Relaxed surfaces of Cd3S2Cl2 (R-3m)

Miller indices refer to the conventional cell with roughly a = 3.8 Å, c = 36.2 Å. A slab's termination, or an adsorbate's site, needn't be the most stable one. Unless it was free, the lattice is the bulk crystal's, which may come from another functional.

A (0001) slab (3 Cd, 2 Cl and 2 S atoms), relaxed in r2SCAN+rVV10:
7
Lattice="3.8359 0 0 -1.918 3.322 0 0 0 23.5247" pbc="T T F"
Cl 0 0 7.189
Cd 1.918 1.107 8.634
S 0 2.215 10.193
Cd 0 0 11.762
S 1.918 1.107 13.332
Cd 0 2.215 14.89
Cl 0 0 16.336

A (0001) slab (6 Cd, 4 Cl and 4 S atoms), relaxed in r2SCAN+rVV10 with the first 8 atoms held:
14
Lattice="3.8359 0 0 -1.918 3.322 0 0 0 35.5934" pbc="T T F"
Cd 0 0 11.762
S 1.918 1.107 13.331
Cd 0 2.215 14.892
Cl 0 0 16.335
Cl 0 2.215 19.259
Cd 0 0 20.701
S 1.918 1.107 22.262
Cd 0 2.215 23.831
Cl 0 0 7.189
Cd 1.918 1.107 8.634
S 0 2.215 10.193
S 0 0 25.4
Cd 1.918 1.107 26.959
Cl 0 2.215 28.405
